Relaxed structures from a DFT study of SiH3(NMe2) adsorbed on bare monoclinic HfO2(-111)

They can include metastable forms and reference structures, such as a clean host or a free molecule. Learned potentials proposed many of the starting structures, and made any amorphous part.

A slab (C2H9Hf36NO72Si), relaxed in r2SCAN+rVV10 with the first 36 atoms held:
121
Lattice="11.8704 0 0 -4.9449 11.0328 0 0 0 30" pbc="T T F"
O 7.925 3.174 5
O 2.319 6.852 5
O -3.286 10.529 5
O 10.59 0.415 5.448
O 4.985 4.093 5.448
O -0.62 7.771 5.448
O 4.385 0.5 5.553
O -1.22 4.177 5.553
O 5.045 7.855 5.553
O 8.164 0.628 5.949
Hf 9.442 2.306 5.904
O 2.559 4.306 5.949
Hf 3.837 5.984 5.904
O -3.046 7.983 5.949
Hf -1.768 9.662 5.904
O 1.771 1.988 6.135
O 8.036 5.665 6.135
O 2.431 9.343 6.135
Hf 3.791 2.556 6.16
Hf -1.815 6.234 6.16
Hf 4.451 9.911 6.16
Hf 6.25 0.095 6.445
Hf 0.579 0.316 6.425
Hf 0.645 3.773 6.445
Hf 6.844 3.994 6.425
Hf 6.91 7.45 6.445
Hf 1.239 7.671 6.425
O 5.826 2.099 6.943
O 0.221 5.776 6.943
O 6.486 9.454 6.943
O -0.571 2.208 7.154
O 5.695 5.886 7.154
O 0.089 9.564 7.154
O 8.513 3.061 7.492
O 2.908 6.738 7.492
O -2.697 10.416 7.492
O 3.735 2.896 8.126
O -1.876 6.563 8.14
O 4.401 10.242 8.133
O 6.638 0.172 8.492
O 1.022 3.845 8.504
O 7.306 7.543 8.502
O 0.233 0.267 8.734
O 6.492 3.942 8.73
O 0.887 7.622 8.731
Hf 5.479 2.019 9.026
Hf 6.157 9.371 9.034
Hf -0.132 5.714 9.069
O 4.213 0.431 9.192
O 4.868 7.794 9.183
Hf -0.289 2.236 9.287
O -1.388 4.097 9.251
Hf 5.985 5.931 9.261
Hf 0.373 9.592 9.272
O 9.624 1.663 9.54
Hf 8.528 3.528 9.479
Hf 2.928 7.207 9.498
Hf -2.673 10.893 9.494
O 4.05 5.353 9.576
O -1.569 9.039 9.575
Hf 8.375 0.069 9.734
Hf 2.767 3.771 9.73
Hf -2.807 7.429 9.785
O 1.773 1.846 10.065
O 8.023 5.513 10.053
O 2.42 9.187 10.051
O 7.201 1.895 10.271
O 1.625 5.592 10.267
O -3.987 9.291 10.295
O 4.52 2.881 10.635
O -1.087 6.57 10.672
O 5.198 10.257 10.653
O -0.305 2.557 11.325
O 6.016 6.472 11.251
O 0.396 10.083 11.284
O 8.785 3.505 11.574
O 3.231 7.247 11.627
O -2.397 10.943 11.625
O 2.443 3.689 11.817
O 3.096 11.026 11.833
O -3.169 7.403 11.872
Hf 1.441 1.795 12.324
Hf 7.564 1.968 12.318
Hf 7.63 5.481 12.298
Hf 2.063 9.118 12.325
Hf 2.054 5.673 12.364
Hf -3.597 9.39 12.354
Hf 4.47 3.232 12.6
O 6.483 3.787 12.598
O 0.879 7.426 12.556
Hf 5.135 10.576 12.62
O 0.029 5.035 12.735
O 0.235 0.172 12.781
Hf -1.391 3.426 12.799
Hf -1.147 6.92 12.767
O 6.358 8.866 12.826
O 5.694 1.468 12.866
Hf 5.081 7.175 12.854
Hf -0.532 10.821 12.88
O 3.989 5.275 13.126
O 9.468 5.317 13.161
O 9.454 1.613 13.251
O 3.278 1.686 13.318
O -1.747 9.006 13.282
O 3.929 9.046 13.32
O 0.56 2.901 13.796
O 6.603 6.308 13.753
O 0.988 9.93 13.765
H 1.792 5.098 14.293
Si 0.334 4.521 14.562
H -1.182 4.012 14.682
N -0.389 6.304 14.926
H 1.517 7.259 14.956
H -2.344 5.67 15.466
C 0.623 7.167 15.568
H 0.233 8.177 15.714
C -1.515 6.238 15.882
H 0.66 4.169 15.979
H -1.865 7.249 16.114
H 0.914 6.751 16.541
H -1.198 5.769 16.822

A slab (C2H9Hf36NO72Si), relaxed in r2SCAN+rVV10 with the first 36 atoms held:
121
Lattice="11.8704 0 0 -4.9449 11.0328 0 0 0 30" pbc="T T F"
O 7.925 3.174 5
O 2.319 6.852 5
O -3.286 10.529 5
O 10.59 0.415 5.448
O 4.985 4.093 5.448
O -0.62 7.771 5.448
O 4.385 0.5 5.553
O -1.22 4.177 5.553
O 5.045 7.855 5.553
O 8.164 0.628 5.949
Hf 9.442 2.306 5.904
O 2.559 4.306 5.949
Hf 3.837 5.984 5.904
O -3.046 7.983 5.949
Hf -1.768 9.662 5.904
O 1.771 1.988 6.135
O 8.036 5.665 6.135
O 2.431 9.343 6.135
Hf 3.791 2.556 6.16
Hf -1.815 6.234 6.16
Hf 4.451 9.911 6.16
Hf 6.25 0.095 6.445
Hf 0.579 0.316 6.425
Hf 0.645 3.773 6.445
Hf 6.844 3.994 6.425
Hf 6.91 7.45 6.445
Hf 1.239 7.671 6.425
O 5.826 2.099 6.943
O 0.221 5.776 6.943
O 6.486 9.454 6.943
O -0.571 2.208 7.154
O 5.695 5.886 7.154
O 0.089 9.564 7.154
O 8.513 3.061 7.492
O 2.908 6.738 7.492
O -2.697 10.416 7.492
O 3.729 2.87 8.13
O -1.871 6.559 8.132
O 4.393 10.241 8.13
O 6.631 0.171 8.503
O 1.027 3.861 8.494
O 7.295 7.528 8.499
O 0.228 0.261 8.729
O 6.491 3.938 8.729
O 0.89 7.625 8.734
Hf 5.497 2.022 9.041
Hf -0.121 5.699 9.032
Hf 6.142 9.378 9.029
O -1.395 4.111 9.216
O 4.881 7.782 9.217
O 4.227 0.424 9.269
Hf -0.282 2.242 9.265
Hf 5.98 5.909 9.275
Hf 0.363 9.593 9.315
Hf 8.529 3.521 9.516
O 4.027 5.358 9.545
Hf 2.933 7.208 9.48
O -1.587 9.02 9.546
Hf -2.674 10.884 9.493
O 9.652 1.672 9.566
Hf 8.376 0.1 9.739
Hf 2.766 3.763 9.736
Hf -2.841 7.42 9.741
O 1.767 1.832 10.04
O 8.027 5.5 10.05
O 2.435 9.194 10.055
O 7.222 1.911 10.284
O 1.614 5.609 10.277
O -3.991 9.268 10.274
O 4.529 2.95 10.615
O -1.069 6.59 10.643
O 5.189 10.249 10.633
O -0.25 2.737 11.263
O 5.981 6.323 11.3
O 0.35 9.88 11.36
O 3.198 7.255 11.607
O -2.388 10.906 11.627
O 8.784 3.544 11.654
O 2.429 3.696 11.817
O -3.195 7.325 11.823
O 3.1 11.016 11.811
Hf 1.381 1.791 12.327
Hf 2.002 5.688 12.34
Hf 2.123 9.092 12.258
Hf -3.619 9.324 12.318
Hf 7.603 1.944 12.427
Hf 7.668 5.416 12.36
O 0.233 0.094 12.631
O 5.586 1.399 12.608
Hf 4.461 3.207 12.588
Hf -1.135 6.891 12.612
Hf 5.136 10.572 12.604
O 6.48 3.729 12.742
O 0.089 5.155 12.789
O 0.908 7.489 12.792
O 6.361 8.803 12.825
Hf -1.198 3.465 12.851
Hf 5.079 7.121 12.887
Hf -0.676 10.841 12.903
O 9.604 1.576 13.121
O 3.857 5.294 13.231
O -1.75 8.916 13.201
O 3.227 1.704 13.275
O -2.33 5.357 13.322
O 3.941 9.016 13.309
O 0.336 2.622 13.762
O 6.6 6.268 13.784
O 1.239 10.169 13.776
H 7.542 0.985 14.264
Si 6.241 0.348 14.995
N -0.543 10.877 15.219
H 5.847 1.777 15.286
H -0.004 8.829 15.3
H 3.663 1.775 15.662
H -1.655 9.177 15.845
C -0.624 9.539 15.844
H 2.522 0.465 15.971
C 3.577 0.755 16.022
H 1.978 10.827 16.194
H -0.27 9.588 16.88
H 3.889 0.726 17.073

A slab (C2H9Hf36NO72Si), relaxed in r2SCAN+rVV10 with the first 36 atoms held:
121
Lattice="11.8704 0 0 -4.9449 11.0328 0 0 0 30" pbc="T T F"
O 7.925 3.174 5
O 2.319 6.852 5
O -3.286 10.529 5
O 10.59 0.415 5.448
O 4.985 4.093 5.448
O -0.62 7.771 5.448
O 4.385 0.5 5.553
O -1.22 4.177 5.553
O 5.045 7.855 5.553
O 8.164 0.628 5.949
Hf 9.442 2.306 5.904
O 2.559 4.306 5.949
Hf 3.837 5.984 5.904
O -3.046 7.983 5.949
Hf -1.768 9.662 5.904
O 1.771 1.988 6.135
O 8.036 5.665 6.135
O 2.431 9.343 6.135
Hf 3.791 2.556 6.16
Hf -1.815 6.234 6.16
Hf 4.451 9.911 6.16
Hf 6.25 0.095 6.445
Hf 0.579 0.316 6.425
Hf 0.645 3.773 6.445
Hf 6.844 3.994 6.425
Hf 6.91 7.45 6.445
Hf 1.239 7.671 6.425
O 5.826 2.099 6.943
O 0.221 5.776 6.943
O 6.486 9.454 6.943
O -0.571 2.208 7.154
O 5.695 5.886 7.154
O 0.089 9.564 7.154
O 8.513 3.061 7.492
O 2.908 6.738 7.492
O -2.697 10.416 7.492
O 3.735 2.885 8.132
O -1.866 6.576 8.128
O 4.401 10.253 8.128
O 6.636 0.183 8.503
O 1.033 3.861 8.495
O 7.299 7.538 8.498
O 0.226 0.266 8.73
O 6.488 3.938 8.73
O 0.887 7.623 8.747
Hf 5.489 2.026 9.033
Hf -0.119 5.706 9.037
Hf 6.145 9.379 9.027
O 4.217 0.43 9.213
O -1.392 4.108 9.18
O 4.877 7.783 9.19
Hf -0.284 2.247 9.27
Hf 5.983 5.918 9.275
Hf 0.367 9.608 9.324
Hf 8.54 3.543 9.499
Hf 2.937 7.197 9.481
Hf -2.669 10.899 9.496
O 9.649 1.674 9.579
O 4.04 5.345 9.565
O -1.571 9.03 9.593
Hf 8.38 0.093 9.731
Hf 2.765 3.756 9.74
Hf -2.834 7.425 9.742
O 1.756 1.843 10.038
O 8.023 5.51 10.031
O 2.453 9.186 10.027
O 7.222 1.922 10.278
O 1.621 5.593 10.276
O -3.984 9.286 10.268
O 4.519 2.888 10.646
O -1.114 6.532 10.643
O 5.179 10.238 10.637
O -0.259 2.757 11.277
O 6.001 6.392 11.284
O 0.438 10.062 11.331
O 8.822 3.566 11.619
O 3.239 7.251 11.609
O -2.377 10.965 11.64
O 2.422 3.695 11.821
O -3.212 7.338 11.819
O 3.093 11.031 11.817
Hf 2.15 9.072 12.211
Hf 1.395 1.804 12.332
Hf 7.603 1.995 12.329
Hf 7.685 5.455 12.345
Hf 1.996 5.684 12.338
Hf -3.608 9.358 12.295
O 0.865 7.483 12.458
O 0.216 0.121 12.591
Hf 4.469 3.241 12.611
O 6.483 3.779 12.632
Hf -1.141 6.916 12.621
Hf 5.132 10.587 12.606
O 5.701 1.446 12.879
Hf -1.193 3.489 12.876
O 0.109 5.164 12.883
Hf 5.094 7.146 12.884
O 6.375 8.832 12.856
Hf -0.625 10.884 12.949
O -1.714 8.933 13.05
O 9.467 1.601 13.22
O 3.881 5.276 13.208
O 3.253 1.73 13.306
O -2.336 5.354 13.32
O 3.954 9.038 13.28
O 0.314 2.593 13.772
O 6.606 6.268 13.777
O 1.112 9.86 13.806
H -0.484 7.936 15.005
H 1.758 7.958 15.027
Si 0.61 8.987 15.173
N -0.805 10.489 15.151
H -2.488 9.235 15.306
H 5.671 0.876 15.496
H -2.817 10.959 15.654
H 4.028 1.465 15.834
C -2.088 10.143 15.758
C 4.695 0.599 15.898
H 0.904 9.358 16.592
H -1.967 9.951 16.833
H 4.827 0.34 16.955

A slab (C2H9Hf36NO72Si), relaxed in r2SCAN+rVV10 with the first 36 atoms held:
121
Lattice="11.8704 0 0 -4.9449 11.0328 0 0 0 30" pbc="T T F"
O 7.925 3.174 5
O 2.319 6.852 5
O -3.286 10.529 5
O 10.59 0.415 5.448
O 4.985 4.093 5.448
O -0.62 7.771 5.448
O 4.385 0.5 5.553
O -1.22 4.177 5.553
O 5.045 7.855 5.553
O 8.164 0.628 5.949
Hf 9.442 2.306 5.904
O 2.559 4.306 5.949
Hf 3.837 5.984 5.904
O -3.046 7.983 5.949
Hf -1.768 9.662 5.904
O 1.771 1.988 6.135
O 8.036 5.665 6.135
O 2.431 9.343 6.135
Hf 3.791 2.556 6.16
Hf -1.815 6.234 6.16
Hf 4.451 9.911 6.16
Hf 6.25 0.095 6.445
Hf 0.579 0.316 6.425
Hf 0.645 3.773 6.445
Hf 6.844 3.994 6.425
Hf 6.91 7.45 6.445
Hf 1.239 7.671 6.425
O 5.826 2.099 6.943
O 0.221 5.776 6.943
O 6.486 9.454 6.943
O -0.571 2.208 7.154
O 5.695 5.886 7.154
O 0.089 9.564 7.154
O 8.513 3.061 7.492
O 2.908 6.738 7.492
O -2.697 10.416 7.492
O 3.736 2.896 8.131
O -1.88 6.541 8.124
O 4.393 10.239 8.132
O 6.639 0.174 8.499
O 1.026 3.846 8.507
O 7.288 7.538 8.491
O 0.232 0.274 8.736
O 6.493 3.938 8.73
O 0.886 7.617 8.725
Hf 5.483 2.026 9.029
Hf -0.105 5.698 9.04
Hf 6.139 9.379 9.033
O 4.223 0.428 9.202
O 4.871 7.788 9.222
Hf -0.295 2.24 9.33
O -1.373 4.098 9.288
Hf 5.984 5.918 9.264
Hf 0.377 9.588 9.27
Hf 8.537 3.528 9.5
Hf 2.922 7.192 9.515
O -1.576 9.036 9.541
Hf -2.668 10.882 9.467
O 9.625 1.669 9.553
O 4.05 5.349 9.567
Hf 8.37 0.071 9.742
Hf 2.768 3.785 9.749
Hf -2.844 7.441 9.721
O 1.797 1.837 10.046
O 8.028 5.509 10.04
O 2.425 9.172 10.05
O 7.223 1.919 10.284
O 1.621 5.596 10.277
O -3.993 9.289 10.268
O 4.523 2.89 10.635
O -1.09 6.631 10.589
O 5.197 10.272 10.644
O 6.009 6.405 11.267
O 0.389 10.033 11.286
O -0.275 2.487 11.383
O 8.823 3.562 11.65
O -2.403 10.922 11.592
O 3.188 7.212 11.665
O 2.425 3.664 11.833
O -3.187 7.378 11.799
O 3.066 11.001 11.818
Hf 1.484 1.696 12.215
Hf 7.613 1.968 12.336
Hf 7.644 5.465 12.331
Hf 2.078 9.102 12.337
Hf -3.607 9.359 12.331
Hf 1.978 5.645 12.456
Hf 4.486 3.205 12.6
O 6.494 3.771 12.623
O -0.015 5.081 12.56
Hf -1.157 6.902 12.554
Hf 5.132 10.582 12.617
O 0.861 7.436 12.65
O 0.265 0.122 12.793
Hf 5.071 7.15 12.847
O 6.355 8.822 12.788
O 5.719 1.444 12.853
Hf -1.321 3.541 12.921
Hf -0.512 10.794 12.88
O 9.482 1.53 13.179
O 3.955 5.221 13.157
O -1.746 8.969 13.218
O 3.295 1.63 13.281
O -2.378 5.426 13.261
O 3.935 9.037 13.325
O 0.672 2.788 13.848
O 6.579 6.286 13.768
O 0.997 9.918 13.782
H -1.486 3.574 14.783
N 1.517 5.353 14.87
H -0.601 5.655 14.934
Si 1.307 3.561 15.128
H 0.405 7.156 15.063
H 2.709 3.123 15.328
C 0.312 6.1 15.334
H 3.572 5.356 15.432
H 2.75 6.928 15.557
C 2.645 5.848 15.708
H 0.532 3.401 16.375
H 0.227 6.036 16.423
H 2.442 5.686 16.773
